Relaxed crystal structures

KMg4P3 (R-3m), relaxed in r2SCAN:
{"group": "R-3m", "cell": {"a": 4.279, "c": 35.194}, "sites": [["K", "3b", 0, 0, 0.5], ["Mg", "6c", 0, 0, 0.0876], ["Mg", "6c", 0, 0, 0.3028], ["P", "3a", 0, 0, 0], ["P", "6c", 0, 0, 0.2326]]}

KMg4P3 (P4/mmm), relaxed in r2SCAN:
{"group": "P4/mmm", "cell": {"a": 4.335, "c": 10.111}, "sites": [["K", "1a", 0, 0, 0], ["Mg", "4i", 0, 0.5, 0.3387], ["P", "1b", 0, 0, 0.5], ["P", "2h", 0.5, 0.5, 0.213]]}

CsMg4P3 (P4/mmm), relaxed in r2SCAN:
{"group": "P4/mmm", "cell": {"a": 4.372, "c": 10.572}, "sites": [["Cs", "1a", 0, 0, 0], ["Mg", "4i", 0, 0.5, 0.3461], ["P", "1b", 0, 0, 0.5], ["P", "2h", 0.5, 0.5, 0.2281]]}

KBe4P3 (R-3m), relaxed in r2SCAN:
{"group": "R-3m", "cell": {"a": 3.662, "c": 32.331}, "sites": [["K", "3b", 0, 0, 0.5], ["Be", "6c", 0, 0, 0.0775], ["Be", "6c", 0, 0, 0.3053], ["P", "3a", 0, 0, 0], ["P", "6c", 0, 0, 0.2411]]}

CsBe4P3 (P4/mmm), relaxed in r2SCAN:
{"group": "P4/mmm", "cell": {"a": 3.679, "c": 10.109}, "sites": [["Cs", "1a", 0, 0, 0], ["Be", "4i", 0, 0.5, 0.3614], ["P", "1b", 0, 0, 0.5], ["P", "2h", 0.5, 0.5, 0.249]]}

NaBe4P3 (Cmcm), relaxed in r2SCAN:
{"group": "Cmcm", "cell": {"a": 3.617, "b": 11.707, "c": 10.435}, "sites": [["Na", "4c", 0, 0.6784, 0.25], ["Be", "8f", 0, 0.963, 0.1337], ["Be", "8f", 0, 0.3217, 0.0563], ["P", "4c", 0, 0.4067, 0.25], ["P", "8f", 0, 0.1313, 0.0473]]}

Mg4AgP3 (Imm2), relaxed in HSEsol:
{"group": "Imm2", "cell": {"a": 4.142, "b": 12.752, "c": 6.205}, "sites": [["Ag", "2b", 0, 0.5, 0.74], ["Mg", "4d", 0, 0.1602, 0.2404], ["Mg", "4d", 0, 0.1475, 0.7426], ["P", "2a", 0, 0, 0.0049], ["P", "4d", 0, 0.3206, 0.989]]}

KMg4P3 (Cmcm), relaxed in r2SCAN:
{"group": "Cmcm", "cell": {"a": 4.271, "b": 14.056, "c": 12.041}, "sites": [["K", "4c", 0, 0.6736, 0.25], ["Mg", "8f", 0, 0.9699, 0.1261], ["Mg", "8f", 0, 0.3197, 0.0581], ["P", "4c", 0, 0.4163, 0.25], ["P", "8f", 0, 0.1364, 0.0458]]}

KBe4P3 (Cmcm), relaxed in r2SCAN:
{"group": "Cmcm", "cell": {"a": 3.697, "b": 11.715, "c": 10.832}, "sites": [["K", "4c", 0, 0.6868, 0.25], ["Be", "8f", 0, 0.9658, 0.1344], ["Be", "8f", 0, 0.3248, 0.0578], ["P", "4c", 0, 0.4114, 0.25], ["P", "8f", 0, 0.1308, 0.0386]]}

KZn4P3 (Cmcm), relaxed in r2SCAN:
{"group": "Cmcm", "cell": {"a": 4.05, "b": 12.88, "c": 11.667}, "sites": [["K", "4c", 0, 0.6861, 0.25], ["Zn", "8f", 0, 0.9711, 0.1344], ["Zn", "8f", 0, 0.3274, 0.0586], ["P", "4c", 0, 0.4114, 0.25], ["P", "8f", 0, 0.1345, 0.0438]]}
